Relaxed crystal structures

Ti2PbC (P63/mmc), relaxed in PBEsol:
{"group": "P6_3/mmc", "cell": {"a": 3.188, "c": 13.831}, "sites": [["Ti", "4f", "1/3", "2/3", 0.5776], ["Pb", "2c", "1/3", "2/3", 0.25], ["C", "2a", 0, 0, 0]]}
